Relaxed point defects in La3Al5O12 (Ia-3d)

Each is one defect in a periodic cell, named by the atoms that it adds and removes. Nearby atoms may have rearranged, and its site needn't be the most stable one. Unless it was free, the lattice is the bulk crystal's, which may come from another functional.

One interstitial Se atom (Al20La12O48Se, charge -2), loosely relaxed in r2SCAN:
81
Lattice="6.2002 6.2002 -6.2002 6.2002 6.2002 6.2002 6.2002 -6.2002 -6.2002" pbc="T T T"
Se 11.592 0.96 -10.675
Al 10.763 -0.37 -9.014
O 13.714 2.583 -8.841
O 9.636 1.155 -8.547
Al 12.403 3.118 -7.757
O 11.965 -0.398 -7.698
O 8.792 3.568 -7.499
O 6.849 -4.311 -6.703
O 7.983 -0.407 -6.687
O 12.956 4.441 -6.653
O 11.855 1.929 -6.552
Al 9.322 -1.48 -6.183
La 9.28 1.603 -6.158
Al 9.357 4.682 -6.229
La 15.538 4.716 -6.174
Al 12.448 0.101 -6.087
O 6.712 1.931 -5.761
O 8.055 5.784 -5.713
O 10.543 -0.363 -5.552
O 14.233 6.666 -5.644
O 9.952 3.586 -4.964
O 8.819 -2.63 -4.917
O 14.922 2.684 -4.937
La 6.444 -2.757 -4.659
La 12.402 3.203 -4.653
Al 6.142 3.314 -4.568
O 6.651 -0.383 -4.353
O 12.85 0.647 -4.36
O 11.945 5.73 -4.391
O 9.67 7.49 -3.657
O 8.978 1.253 -3.643
O 7.693 3.461 -3.593
O 15.663 4.86 -3.644
O 4.852 2.394 -3.543
O 13.665 8.769 -3.495
O 5.745 4.651 -3.447
Al 3.108 -3.057 -3.102
La 10.857 -0.041 -3.134
La 4.661 0.078 -3.083
Al 7.79 0.088 -3.054
Al 9.37 3.09 -3.083
Al 15.449 3.082 -3.115
Al 10.81 6.243 -3.106
La 13.921 6.263 -3.088
La 7.646 6.085 -3.05
Al 9.309 9.285 -3.046
O 4.946 -2.531 -2.71
O 11.135 2.585 -2.686
O 13.637 3.668 -2.663
O 8.84 -1.274 -2.561
O 9.737 4.948 -2.55
O 2.658 1.322 -2.512
O 6.66 0.626 -1.803
O 11.93 6.8 -1.818
Al 12.381 3.141 -1.553
La 6.247 3.223 -1.607
La 12.414 9.296 -1.543
O 8.774 2.727 -1.279
O 3.668 3.631 -1.282
O 9.87 8.911 -1.258
O 10.494 0.476 -0.8
O 4.4 -0.361 -0.579
O 8.047 6.674 -0.515
O 11.829 4.441 -0.444
Al 6.225 0.067 -0.017
La 3.127 1.591 0.013
Al 9.31 1.598 -0.008
La 9.306 4.696 0.002
Al 12.375 6.331 0.006
Al 9.317 7.79 0.007
O 11.83 10.641 0.221
O 5.648 1.876 0.407
O 6.776 4.428 0.507
O 10.588 6.664 0.555
O 9.624 2.804 1.277
Al 6.215 3.121 1.553
O 8.903 4.998 2.555
O 4.918 3.632 2.684
Al 7.784 6.263 3.064
O 6.682 5.659 4.292
Al 6.315 6.206 5.983

One interstitial Se atom (Al20La12O48Se), loosely relaxed in r2SCAN:
81
Lattice="6.2002 6.2002 -6.2002 6.2002 6.2002 6.2002 6.2002 -6.2002 -6.2002" pbc="T T T"
O 12.56 0.872 -10.989
Se 11.078 0.908 -9.818
Al 15.502 3.105 -9.262
O 13.693 2.624 -8.875
Al 10.546 -0.966 -8.486
O 9.674 0.573 -8.178
Al 12.354 3.093 -7.804
O 8.815 3.512 -7.551
O 9.891 -2.385 -7.473
O 6.876 -4.271 -6.855
O 11.834 1.8 -6.667
O 12.948 4.375 -6.651
O 7.912 -0.454 -6.604
Al 9.391 4.66 -6.294
Al 12.409 6.174 -6.2
Al 9.242 -1.475 -6.059
La 9.234 1.559 -6.119
La 15.566 4.692 -6.144
O 6.718 1.876 -5.753
O 8.126 5.775 -5.847
O 14.254 6.659 -5.653
O 10.567 -0.403 -5.545
O 14.907 2.616 -4.97
O 9.871 3.568 -4.969
O 8.761 -2.672 -4.878
La 6.27 -2.96 -4.71
La 12.368 3.115 -4.727
Al 6.201 3.165 -4.614
O 12.81 0.62 -4.38
O 11.952 5.656 -4.401
O 6.617 -0.501 -4.339
O 15.778 4.685 -3.685
O 8.852 1.305 -3.635
O 9.678 7.489 -3.645
O 7.511 3.684 -3.531
O 13.744 8.768 -3.464
O 4.956 2.601 -3.445
Al 15.365 3.005 -3.215
Al 7.769 0.001 -3.075
La 10.84 0.048 -3.086
La 4.681 0.083 -3.115
Al 9.32 3.157 -3.137
La 7.642 6.22 -3.06
Al 10.825 6.229 -3.131
La 13.949 6.218 -3.143
O 13.623 3.689 -2.764
O 4.881 -2.405 -2.697
O 11.092 2.592 -2.738
O 9.703 4.959 -2.58
O 8.914 -1.245 -2.534
O 2.681 1.34 -2.529
O 11.972 6.794 -1.86
O 6.665 0.535 -1.794
Al 12.365 3.181 -1.634
O 5.946 5.285 -1.562
La 6.42 2.954 -1.458
La 12.406 9.324 -1.521
O 8.812 2.676 -1.288
O 9.877 8.92 -1.264
O 4.431 -0.369 -0.604
O 10.649 0.499 -0.558
O 8.015 6.661 -0.562
O 11.79 4.427 -0.484
La 9.322 4.727 -0.088
La 3.107 1.58 0.024
Al 9.36 1.596 0.046
Al 12.369 6.25 -0.011
Al 9.298 7.769 -0.046
Al 6.233 6.16 0.081
O 11.89 10.659 0.449
O 5.66 1.819 0.487
O 10.591 6.68 0.536
O 6.848 4.355 0.57
O 9.735 2.88 1.249
Al 6.225 3.094 1.614
O 8.872 5.096 2.507
O 4.938 3.634 2.717
Al 9.242 3.415 3.019
Al 7.74 6.309 3.074
O 6.643 5.645 4.299
Al 6.348 6.275 6.009

One interstitial Se atom (Al20La12O48Se, charge +2), loosely relaxed in r2SCAN:
81
Lattice="6.2002 6.2002 -6.2002 6.2002 6.2002 6.2002 6.2002 -6.2002 -6.2002" pbc="T T T"
O 11.94 0.589 -10.588
Al 10.805 0.019 -9.371
O 13.679 2.606 -8.918
O 9.71 1.277 -8.749
Al 12.403 3.229 -7.836
O 8.66 3.833 -7.348
O 7.966 -0.386 -6.784
O 11.646 2.026 -6.816
O 12.974 4.436 -6.657
O 6.715 -4.423 -6.624
Al 12.144 0.329 -6.554
Al 9.245 -1.518 -6.269
Al 6.191 -0.016 -6.187
La 9.189 1.613 -6.175
La 15.442 4.658 -6.21
Al 18.484 6.178 -6.116
Al 9.393 4.727 -5.973
O 10.524 -0.373 -5.858
O 6.715 1.806 -5.698
O 8.034 5.814 -5.61
O 14.182 6.65 -5.629
O 8.747 -2.619 -4.957
O 14.92 2.625 -4.854
O 12.437 0.82 -4.804
O 9.864 3.506 -4.836
La 6.236 -3.083 -4.694
La 12.332 3.22 -4.678
Al 6.154 3.083 -4.57
O 6.625 -0.554 -4.388
O 11.96 5.689 -4.352
O 8.899 1.265 -3.669
O 15.869 4.97 -3.694
O 9.718 7.505 -3.655
O 7.449 3.628 -3.48
O 4.865 2.546 -3.429
O 13.667 8.71 -3.374
Al 15.613 9.134 -3.243
Al 9.263 -3.057 -3.121
La 4.646 0.04 -3.125
Al 7.751 0.017 -3.111
La 10.902 -0.002 -3.063
Al 9.279 3.056 -3.077
Al 15.504 3.25 -3.137
La 7.742 6.231 -3.145
Al 10.819 6.224 -3.091
La 13.898 6.211 -3.07
O 4.931 -2.533 -2.771
O 11.111 2.533 -2.663
O 13.688 3.595 -2.691
O 8.889 -1.244 -2.555
O 9.705 4.93 -2.559
O 2.587 0.764 -2.22
O 5.724 5.647 -1.914
O 6.613 0.609 -1.842
O 11.916 6.742 -1.792
Al 12.414 3.039 -1.567
La 6.186 3.165 -1.508
La 12.17 9.186 -1.426
O 8.698 2.679 -1.291
O 3.603 3.532 -1.329
O 9.766 8.869 -1.258
O 7.889 6.695 -0.714
O 10.511 0.403 -0.56
O 11.861 4.367 -0.469
O 4.437 -0.409 -0.446
La 9.443 4.648 -0.146
Al 6.219 0.054 -0.006
Al 9.25 1.532 -0.04
La 3.11 1.585 0.017
Al 9.197 7.733 0.006
O 5.692 1.914 0.442
O 10.534 6.636 0.533
O 11.735 10.541 0.573
O 6.913 4.469 0.758
O 9.858 2.64 1.193
Al 6.205 3.046 1.697
Se 7.563 5.88 1.868
O 4.891 3.658 2.707
O 9.019 4.665 2.673
Al 8.095 5.34 4.177
O 6.42 5.41 4.638

One interstitial Se atom (Al20La12O48Se, charge +4), loosely relaxed in r2SCAN:
81
Lattice="6.2002 6.2002 -6.2002 6.2002 6.2002 6.2002 6.2002 -6.2002 -6.2002" pbc="T T T"
O 12.003 0.405 -10.693
Al 11.238 -1.124 -10.171
O 13.721 2.634 -8.89
Se 11.36 1.205 -8.62
O 9.686 1.349 -8.562
O 11.67 -0.523 -8.367
Al 12.509 3.383 -7.835
O 8.74 3.545 -7.45
O 11.77 1.838 -6.935
O 8.052 -0.416 -6.755
O 6.77 -4.315 -6.642
O 12.955 4.447 -6.568
La 15.366 4.637 -6.315
Al 9.369 -1.514 -6.247
Al 9.33 4.687 -6.206
Al 12.384 6.246 -6.14
La 9.174 1.571 -6.028
O 6.783 1.773 -5.785
O 10.675 -0.359 -5.715
O 8.041 5.816 -5.665
O 14.213 6.665 -5.635
O 5.609 4.319 -5.531
O 14.871 2.63 -4.959
O 8.811 -2.628 -4.945
O 9.861 3.564 -4.9
La 6.291 -2.992 -4.711
Al 6.336 2.947 -4.607
La 12.374 3.138 -4.63
O 6.61 -0.533 -4.387
O 12.808 0.615 -4.289
O 12.014 5.641 -4.349
O 15.751 4.83 -3.847
O 9.768 7.491 -3.669
O 8.834 1.326 -3.619
O 4.969 2.76 -3.497
O 7.494 3.707 -3.486
O 13.681 8.777 -3.454
La 7.913 6.213 -3.169
Al 7.727 0.022 -3.105
La 4.63 0.061 -3.128
Al 15.401 3.091 -3.116
Al 10.91 6.229 -3.085
La 13.989 6.198 -3.108
La 10.818 0.044 -3.021
Al 9.344 3.139 -3.049
O 4.931 -2.455 -2.689
O 11.117 2.561 -2.678
O 13.63 3.675 -2.71
O 8.85 -1.247 -2.566
O 2.683 1.323 -2.534
O 9.762 4.964 -2.516
O 6.606 0.577 -1.826
O 12.024 6.793 -1.824
Al 12.384 3.138 -1.565
La 6.293 2.98 -1.481
La 12.359 9.308 -1.514
O 3.67 3.562 -1.331
O 9.842 8.858 -1.299
O 8.794 2.683 -1.237
O 4.403 -0.392 -0.553
O 10.59 0.396 -0.538
O 7.909 6.582 -0.545
O 11.838 4.406 -0.441
Al 12.472 0.122 -0.093
La 3.143 1.6 -0.028
La 9.353 4.642 0.012
Al 12.4 6.19 -0.047
Al 9.253 7.736 -0.025
Al 9.336 1.548 0.063
Al 6.318 6.069 0.315
O 5.644 1.831 0.476
O 6.775 4.333 0.46
O 10.564 6.649 0.531
O 9.865 2.677 1.371
Al 6.197 3.082 1.612
O 8.842 5.003 2.546
O 4.941 3.698 2.714
Al 3.148 3.134 3.063
Al 9.193 3.29 3.107
Al 7.746 6.255 3.169
O 6.62 5.649 4.412

One interstitial Se atom (Al20La12O48Se, charge -1, atomic moments summing to 0.8 μB), loosely relaxed in r2SCAN:
81
Lattice="6.2002 6.2002 -6.2002 6.2002 6.2002 6.2002 6.2002 -6.2002 -6.2002" pbc="T T T"
Se 11.537 0.812 -10.676
Al 10.703 -0.383 -8.907
O 13.704 2.56 -8.85
O 9.64 1.141 -8.512
Al 12.407 3.112 -7.745
O 8.794 3.568 -7.501
O 6.806 -4.325 -6.678
O 7.975 -0.399 -6.687
O 11.861 1.907 -6.558
O 12.958 4.434 -6.649
Al 9.3 -1.477 -6.163
Al 9.347 4.689 -6.23
La 15.537 4.712 -6.183
Al 12.448 0.089 -6.078
La 9.261 1.611 -6.136
O 6.709 1.942 -5.749
O 8.04 5.796 -5.718
O 14.231 6.663 -5.651
O 10.534 -0.361 -5.549
O 8.788 -2.637 -4.912
O 14.928 2.689 -4.934
O 9.915 3.598 -4.944
La 6.403 -2.801 -4.65
La 12.388 3.195 -4.648
Al 6.15 3.361 -4.599
O 6.653 -0.421 -4.354
O 12.859 0.647 -4.366
O 11.942 5.725 -4.395
O 9.682 7.494 -3.667
O 8.958 1.267 -3.629
O 5.775 4.871 -3.614
O 15.659 4.856 -3.602
O 4.88 2.506 -3.525
O 7.638 3.497 -3.542
O 13.712 8.773 -3.532
Al 3.131 -3.064 -3.087
La 10.862 -0.035 -3.137
La 4.674 0.105 -3.089
Al 7.79 0.073 -3.056
Al 9.344 3.105 -3.081
Al 15.431 3.089 -3.111
Al 10.814 6.24 -3.107
La 13.91 6.262 -3.099
Al 9.313 9.292 -3.054
La 7.69 6.158 -3.005
O 4.953 -2.544 -2.705
O 11.11 2.598 -2.682
O 13.627 3.65 -2.654
O 8.847 -1.281 -2.561
O 2.676 1.321 -2.522
O 9.721 4.965 -2.534
O 6.656 0.622 -1.81
O 11.932 6.796 -1.819
La 6.239 3.212 -1.587
La 12.423 9.278 -1.568
Al 12.362 3.136 -1.548
O 5.776 5.737 -1.484
O 8.744 2.746 -1.26
O 3.677 3.655 -1.272
O 9.862 8.905 -1.266
O 10.491 0.488 -0.818
O 4.397 -0.361 -0.581
O 8.057 6.663 -0.516
O 11.825 4.436 -0.429
Al 6.221 0.056 -0.021
La 3.132 1.594 0.011
Al 9.295 1.585 -0.039
La 9.319 4.686 0.026
Al 12.38 6.323 0.01
Al 9.32 7.791 0.01
O 11.83 10.642 0.159
O 5.66 1.879 0.394
O 6.796 4.426 0.513
O 10.593 6.67 0.569
O 9.79 2.724 1.28
Al 6.225 3.119 1.548
O 8.936 4.983 2.534
O 4.925 3.626 2.673
Al 7.804 6.253 3.04
O 6.7 5.65 4.259
Al 6.332 6.197 5.931

One interstitial Se atom (Al20La12O48Se, charge +1, atomic moments summing to 0.8 μB), loosely relaxed in r2SCAN:
81
Lattice="6.2002 6.2002 -6.2002 6.2002 6.2002 6.2002 6.2002 -6.2002 -6.2002" pbc="T T T"
O 12.452 0.82 -10.941
Se 10.985 0.963 -9.851
O 13.689 2.603 -8.873
Al 10.458 -0.996 -8.414
O 9.675 0.599 -8.2
Al 12.362 3.106 -7.797
O 8.801 3.536 -7.535
O 9.899 -2.394 -7.417
O 6.869 -4.275 -6.789
O 11.842 1.804 -6.677
O 7.923 -0.458 -6.602
O 12.95 4.381 -6.649
Al 9.379 4.675 -6.268
La 15.557 4.676 -6.163
Al 12.409 6.179 -6.205
La 9.22 1.572 -6.105
Al 9.239 -1.471 -6.016
O 6.719 1.874 -5.757
O 8.119 5.799 -5.789
O 14.252 6.648 -5.653
O 10.57 -0.385 -5.571
O 14.903 2.61 -4.99
O 9.872 3.573 -4.957
O 8.766 -2.678 -4.855
La 6.322 -2.922 -4.7
La 12.359 3.112 -4.72
Al 6.199 3.163 -4.62
O 12.817 0.616 -4.396
O 11.952 5.655 -4.402
O 6.628 -0.498 -4.335
O 15.792 4.682 -3.661
O 8.863 1.307 -3.627
O 9.699 7.488 -3.647
O 4.949 2.592 -3.454
O 7.516 3.682 -3.533
O 13.751 8.796 -3.484
Al 15.363 2.983 -3.249
La 13.926 6.217 -3.161
Al 7.777 0.009 -3.065
La 10.85 0.042 -3.095
La 4.69 0.083 -3.115
Al 9.33 3.15 -3.129
La 7.716 6.21 -3.083
Al 10.84 6.226 -3.123
Al 9.312 9.303 -3.055
O 13.634 3.669 -2.756
O 4.879 -2.409 -2.693
O 11.101 2.582 -2.722
O 9.719 4.955 -2.566
O 8.912 -1.25 -2.529
O 2.682 1.334 -2.533
O 11.987 6.792 -1.86
O 6.666 0.55 -1.793
O 5.906 5.38 -1.682
Al 12.375 3.165 -1.617
La 6.408 2.966 -1.485
La 12.401 9.324 -1.526
O 8.808 2.686 -1.274
O 9.882 8.909 -1.274
O 4.423 -0.367 -0.599
O 10.642 0.481 -0.567
O 8.028 6.632 -0.587
O 11.795 4.421 -0.474
La 9.335 4.71 -0.062
Al 9.301 7.754 -0.059
La 3.134 1.59 0.012
Al 9.348 1.571 0.015
Al 6.231 6.193 0.046
Al 12.373 6.253 -0.013
O 11.89 10.656 0.442
O 5.672 1.825 0.476
O 6.815 4.371 0.5
O 10.592 6.668 0.529
O 9.799 2.788 1.289
Al 6.225 3.115 1.59
O 8.874 5.087 2.48
O 4.945 3.648 2.705
Al 9.233 3.434 3.056
Al 7.744 6.306 3.061
O 6.661 5.656 4.304
Al 6.34 6.258 6.02

One interstitial Se atom (Al20La12O48Se, charge +3, atomic moments summing to 0.8 μB), loosely relaxed in r2SCAN:
81
Lattice="6.2002 6.2002 -6.2002 6.2002 6.2002 6.2002 6.2002 -6.2002 -6.2002" pbc="T T T"
O 12.095 0.194 -10.73
Se 11.039 1.019 -9.252
O 13.704 2.583 -8.876
O 11.597 -0.553 -8.485
O 9.53 1.502 -8.464
Al 12.401 3.129 -7.754
O 8.695 3.628 -7.417
O 8.053 -0.426 -6.761
O 11.884 1.797 -6.652
O 6.75 -4.304 -6.598
O 12.921 4.41 -6.635
La 15.323 4.622 -6.342
Al 9.362 -1.511 -6.248
Al 9.323 4.714 -6.168
Al 12.39 6.24 -6.155
La 9.287 1.583 -6.068
Al 12.463 0.078 -5.981
O 6.851 1.741 -5.806
O 10.64 -0.381 -5.671
O 8.05 5.849 -5.668
O 14.21 6.661 -5.651
O 5.626 4.221 -5.602
O 8.805 -2.623 -4.936
O 14.893 2.614 -4.942
O 9.866 3.589 -4.882
La 6.342 -2.901 -4.649
Al 6.431 2.916 -4.639
La 12.372 3.164 -4.637
O 6.63 -0.505 -4.363
O 12.007 5.671 -4.36
O 12.819 0.63 -4.29
Al 5.039 4.807 -3.969
O 15.718 4.799 -3.895
O 9.759 7.5 -3.665
O 8.846 1.339 -3.605
O 5.027 2.877 -3.516
O 7.526 3.707 -3.486
O 13.673 8.853 -3.496
La 4.654 0.012 -3.062
Al 7.749 0.04 -3.082
Al 15.357 3.086 -3.102
Al 10.898 6.235 -3.09
La 13.995 6.212 -3.115
La 7.862 6.263 -3.052
La 10.826 0.031 -3.041
Al 9.353 3.155 -3.043
O 11.11 2.564 -2.654
O 13.629 3.67 -2.668
O 4.908 -2.44 -2.645
O 8.851 -1.253 -2.574
O 2.706 1.315 -2.534
O 9.758 4.977 -2.502
O 6.623 0.615 -1.815
O 12.023 6.789 -1.83
La 6.306 3.043 -1.459
Al 12.371 3.138 -1.539
La 12.366 9.297 -1.521
O 3.663 3.555 -1.333
O 9.847 8.85 -1.302
O 8.802 2.702 -1.203
O 4.404 -0.369 -0.531
O 10.599 0.378 -0.53
O 7.994 6.586 -0.549
O 11.837 4.424 -0.423
Al 12.498 0.113 -0.13
La 3.141 1.605 0.001
Al 12.427 6.202 -0.047
Al 9.298 7.738 -0.005
Al 9.347 1.532 0.052
La 9.344 4.649 0.057
O 6.734 4.445 0.42
O 5.658 1.871 0.477
O 10.601 6.658 0.563
O 9.928 2.602 1.399
Al 6.192 3.171 1.586
O 8.861 4.998 2.545
O 4.925 3.712 2.712
Al 3.142 3.128 3.079
Al 7.758 6.262 3.14
Al 9.188 3.3 3.195
O 6.635 5.67 4.39
